Relaxed structures: R-3c Ni3C(01-12) on Pm-3m HfRu(110)

2 cells of Ni3C(01-12) on 3 of HfRu(110), with [2-1-10] along [1-10]; the film is strained by +0.1% and −3.5% in the plane and +1.6% along its normal. The learned potential PET-MAD placed the film on the substrate, for up to three pairs of terminations. DFT then relaxed up to 6 Å on each side of the interface, with the rest of the substrate held and the rest of the film rigid, and the same atoms of each slab alone.

The interface (16 C, 18 Hf, 48 Ni and 18 Ru atoms), relaxed in r2SCAN+rVV10:
100
Lattice="0 4.553 0 -9.6583 0 0 0 0 40.32" pbc="T T F"
Hf -9.653 2.275 7.387
Hf -6.434 2.275 7.387
Hf -3.214 2.275 7.387
Ru -8.043 4.545 7.611
Ru -4.824 4.545 7.611
Ru -1.604 4.545 7.611
Ru -8.048 2.274 9.728
Ru -4.829 2.274 9.728
Ru -1.609 2.274 9.728
Hf -9.655 4.551 9.679
Hf -6.435 4.551 9.679
Hf -3.216 4.551 9.679
Ru -8.049 0 12.013
Ru -4.829 0 12.013
Ru -1.61 0 12.013
Hf -6.439 2.277 12.013
Hf -3.219 2.277 12.013
Hf 0 2.277 12.013
Hf -6.441 0.008 14.274
Ru -8.059 2.278 14.26
Ru -4.824 2.28 14.256
Ru -1.608 2.269 14.274
Hf -0.005 4.547 14.306
Hf -3.215 4.551 14.298
Ru -8.051 0.005 16.539
Ru -4.832 0.018 16.523
Hf -6.449 2.301 16.509
Hf -3.214 2.273 16.58
Hf -0.005 2.26 16.606
Ru -1.61 4.523 16.571
Ru -4.91 2.318 18.636
Ru -1.612 2.194 18.736
Ru -7.978 2.296 18.698
Hf -6.438 0.093 18.873
Hf -3.22 0.032 18.994
Hf 0 4.514 19.032
Ni -9.274 2.129 20.718
Ni -3.923 2.412 20.744
Ni -6.435 2.88 20.724
Ni -1.742 3.341 20.828
Ni -4.67 0.125 21.574
Ni -7.145 0.728 21.611
Ni -2.145 0.98 21.644
Ni -9.459 4.508 21.849
C -8.656 1.566 22.343
C -6.185 3.832 22.285
C -3.757 1.57 22.359
C -1.421 3.968 22.491
Ni -7.753 3.07 22.944
Ni -5.342 2.32 22.973
Ni -2.972 3.144 23.043
Ni -0.535 2.384 23.053
Ni -5.966 0.08 23.985
Ni -8.365 0.817 24.049
Ni -1.161 0.184 24.122
Ni -3.57 0.82 24.051
Ni -6.614 2.338 25.147
Ni -1.802 2.372 25.187
Ni -9.03 3.155 25.157
Ni -4.217 3.154 25.174
C -8.195 1.612 25.746
C -5.8 3.902 25.729
C -3.379 1.61 25.754
C -0.945 3.894 25.776
Ni -7.367 0.077 26.358
Ni -2.538 0.077 26.358
Ni -4.948 0.877 26.359
Ni -0.119 0.877 26.359
Ni -7.987 2.388 27.453
Ni -3.157 2.388 27.453
Ni -5.581 3.123 27.453
Ni -0.751 3.123 27.453
Ni -8.609 0.075 28.537
Ni -3.78 0.075 28.537
Ni -6.195 0.88 28.536
Ni -1.365 0.88 28.536
C -7.773 1.62 29.142
C -2.944 1.62 29.142
C -5.359 3.888 29.142
C -0.529 3.888 29.142
Ni -9.357 2.343 29.75
Ni -4.528 2.343 29.75
Ni -6.942 3.164 29.752
Ni -2.113 3.164 29.752
Ni -5.124 0.085 30.821
Ni -0.295 0.085 30.821
Ni -7.54 0.869 30.82
Ni -2.711 0.869 30.82
Ni -5.768 2.37 31.982
Ni -0.939 2.37 31.982
Ni -8.184 3.134 31.982
Ni -3.355 3.134 31.982
C -7.318 1.648 32.592
C -2.489 1.648 32.592
C -4.904 3.857 32.592
C -0.075 3.857 32.592
Ni -6.522 0.05 32.922
Ni -1.693 0.05 32.922
Ni -8.935 0.899 32.925
Ni -4.106 0.899 32.925

The strained slab of R-3c Ni3C(01-12) alone (16 C and 48 Ni atoms), relaxed in r2SCAN+rVV10:
64
Lattice="0 4.553 0 -9.6583 0 0 0 0 25.6" pbc="T T F"
Ni -8.856 2.471 6.733
Ni -4.026 2.473 6.733
Ni -6.441 3.005 6.733
Ni -1.612 3.004 6.733
Ni -9.477 0.068 7.697
Ni -4.648 0.069 7.697
Ni -7.062 0.856 7.698
Ni -2.233 0.856 7.698
C -8.639 1.605 8.266
C -3.81 1.606 8.265
C -6.225 3.872 8.265
C -1.395 3.872 8.265
Ni -5.372 2.347 8.957
Ni -0.542 2.347 8.958
Ni -7.786 3.131 8.957
Ni -2.957 3.131 8.957
Ni -5.992 0.094 9.997
Ni -1.162 0.094 9.997
Ni -8.406 0.832 9.998
Ni -3.577 0.832 9.998
Ni -6.619 2.33 11.114
Ni -1.79 2.33 11.114
Ni -9.034 3.149 11.114
Ni -4.205 3.149 11.114
C -8.205 1.597 11.689
C -3.376 1.597 11.689
C -5.791 3.884 11.689
C -0.962 3.884 11.689
Ni -7.367 0.063 12.3
Ni -2.537 0.063 12.3
Ni -4.948 0.863 12.3
Ni -0.119 0.863 12.3
Ni -7.986 2.373 13.395
Ni -3.157 2.373 13.395
Ni -5.58 3.109 13.395
Ni -0.751 3.109 13.395
Ni -8.609 0.06 14.478
Ni -3.78 0.06 14.478
Ni -6.194 0.865 14.478
Ni -1.365 0.865 14.478
C -7.773 1.605 15.084
C -2.943 1.605 15.084
C -5.358 3.873 15.084
C -0.529 3.873 15.084
Ni -9.357 2.328 15.692
Ni -4.527 2.328 15.692
Ni -6.942 3.15 15.693
Ni -2.113 3.15 15.693
Ni -5.124 0.07 16.762
Ni -0.295 0.07 16.762
Ni -7.54 0.854 16.762
Ni -2.711 0.854 16.762
Ni -5.768 2.355 17.924
Ni -0.939 2.355 17.924
Ni -8.184 3.119 17.923
Ni -3.354 3.119 17.923
C -7.317 1.633 18.534
C -2.488 1.633 18.534
C -4.904 3.843 18.534
C -0.075 3.843 18.534
Ni -6.521 0.036 18.864
Ni -1.692 0.036 18.864
Ni -8.935 0.885 18.866
Ni -4.106 0.885 18.866

The interface (16 C, 18 Hf, 48 Ni and 18 Ru atoms), relaxed in r2SCAN+rVV10:
100
Lattice="0 4.553 0 -9.6583 0 0 0 0 40.32" pbc="T T F"
Hf -9.653 2.275 7.356
Hf -6.434 2.275 7.356
Hf -3.214 2.275 7.356
Ru -8.043 4.545 7.58
Ru -4.824 4.545 7.58
Ru -1.604 4.545 7.58
Hf -9.655 4.551 9.648
Hf -6.435 4.551 9.648
Hf -3.216 4.551 9.648
Ru -8.048 2.274 9.697
Ru -4.829 2.274 9.697
Ru -1.609 2.274 9.697
Ru -8.049 0 11.982
Ru -4.829 0 11.982
Ru -1.61 0 11.982
Hf -6.439 2.277 11.982
Hf -3.219 2.277 11.982
Hf 0 2.277 11.982
Hf -9.649 0.007 14.233
Ru -8.034 2.276 14.235
Ru -1.612 2.282 14.224
Ru -4.832 2.267 14.251
Hf -6.429 4.547 14.284
Hf -3.227 4.549 14.263
Ru -8.03 0.006 16.523
Ru -1.604 0.011 16.491
Hf -9.651 2.295 16.453
Hf -3.221 2.265 16.544
Hf -6.428 2.263 16.598
Ru -4.832 4.524 16.561
Ru -1.538 2.345 18.624
Ru -4.739 2.162 18.742
Ru -8.142 2.276 18.663
Hf -0.022 0.057 18.802
Hf -3.178 4.517 18.942
Hf -6.445 4.497 19.099
C -8.582 1.276 20.504
C -1.51 3.82 20.523
C -4.069 1.37 20.604
Ni -9.531 2.886 20.82
Ni -2.416 2.236 20.929
Ni -7.031 2.273 20.878
Ni -4.687 3.132 21.003
C -6.276 3.905 21.387
Ni -0.556 0.654 21.458
Ni -7.911 0.019 21.728
Ni -2.919 0.044 21.651
Ni -5.313 0.83 21.873
Ni -8.475 2.235 22.933
Ni -1.188 3.1 22.875
Ni -3.598 2.312 23.008
Ni -6.075 3.009 23.021
Ni -1.758 0.813 23.884
Ni -6.621 0.768 24.03
Ni -9.024 4.524 23.974
Ni -4.181 4.543 23.973
C -8.206 1.526 24.594
C -3.317 1.512 24.61
C -5.751 3.799 24.647
C -0.954 3.819 24.557
Ni -4.913 2.247 25.232
Ni -0.107 2.284 25.212
Ni -7.347 3.053 25.239
Ni -2.493 3.063 25.23
Ni -5.532 0.016 26.297
Ni -0.703 0.016 26.297
Ni -7.956 0.752 26.297
Ni -3.126 0.752 26.297
Ni -6.168 2.261 27.394
Ni -1.338 2.261 27.394
Ni -8.578 3.064 27.395
Ni -3.749 3.064 27.395
C -7.744 1.523 27.999
C -2.915 1.523 27.999
C -5.33 3.799 28
C -0.501 3.799 28
Ni -9.329 0.795 28.582
Ni -4.5 0.795 28.582
Ni -6.914 4.527 28.583
Ni -2.085 4.527 28.583
Ni -7.529 2.283 29.691
Ni -2.7 2.283 29.691
Ni -5.115 3.037 29.689
Ni -0.286 3.037 29.689
Ni -5.744 0.795 30.737
Ni -0.915 0.795 30.737
Ni -8.159 4.524 30.737
Ni -3.33 4.524 30.737
C -7.321 1.514 31.42
C -2.492 1.514 31.42
C -4.906 3.804 31.419
C -0.077 3.804 31.419
Ni -8.905 2.251 31.996
Ni -4.076 2.251 31.996
Ni -6.49 3.067 31.993
Ni -1.661 3.067 31.993
Ni -9.48 0.097 32.962
Ni -4.651 0.097 32.962
Ni -7.066 0.667 32.963
Ni -2.237 0.667 32.963

The strained slab of R-3c Ni3C(01-12) alone (16 C and 48 Ni atoms), relaxed in r2SCAN+rVV10:
64
Lattice="0 4.553 0 -9.6583 0 0 0 0 25.6" pbc="T T F"
Ni -7.013 2.227 6.74
Ni -2.183 2.227 6.74
Ni -9.427 3.079 6.74
Ni -4.598 3.079 6.74
C -8.636 1.488 7.056
C -3.807 1.488 7.056
C -6.221 3.817 7.056
C -1.392 3.817 7.056
Ni -5.354 0.756 7.653
Ni -0.525 0.756 7.653
Ni -7.768 4.55 7.653
Ni -2.939 4.55 7.653
Ni -8.404 2.263 8.838
Ni -3.575 2.263 8.837
Ni -5.989 3.044 8.838
Ni -1.16 3.044 8.838
Ni -6.581 0.786 9.895
Ni -1.752 0.786 9.894
Ni -8.996 4.522 9.894
Ni -4.167 4.522 9.893
C -8.164 1.513 10.51
C -3.335 1.513 10.51
C -5.749 3.795 10.51
C -0.921 3.795 10.51
Ni -4.908 2.256 11.129
Ni -0.079 2.256 11.129
Ni -7.323 3.052 11.129
Ni -2.494 3.052 11.129
Ni -5.526 0.009 12.204
Ni -0.697 0.009 12.204
Ni -7.949 0.744 12.204
Ni -3.12 0.744 12.204
Ni -6.161 2.253 13.3
Ni -1.332 2.253 13.3
Ni -8.572 3.056 13.301
Ni -3.742 3.056 13.301
C -7.738 1.515 13.905
C -2.908 1.515 13.905
C -5.323 3.791 13.907
C -0.494 3.791 13.907
Ni -9.323 0.788 14.488
Ni -4.494 0.788 14.488
Ni -6.908 4.519 14.489
Ni -2.079 4.519 14.489
Ni -7.523 2.276 15.597
Ni -2.694 2.276 15.597
Ni -5.109 3.029 15.595
Ni -0.28 3.029 15.595
Ni -5.737 0.787 16.644
Ni -0.908 0.787 16.644
Ni -8.153 4.516 16.643
Ni -3.324 4.516 16.643
C -7.315 1.506 17.326
C -2.486 1.506 17.326
C -4.9 3.796 17.325
C -0.071 3.796 17.325
Ni -8.899 2.244 17.903
Ni -4.07 2.244 17.903
Ni -6.484 3.06 17.9
Ni -1.655 3.06 17.9
Ni -9.473 0.089 18.869
Ni -4.644 0.089 18.869
Ni -7.06 0.659 18.869
Ni -2.23 0.659 18.869
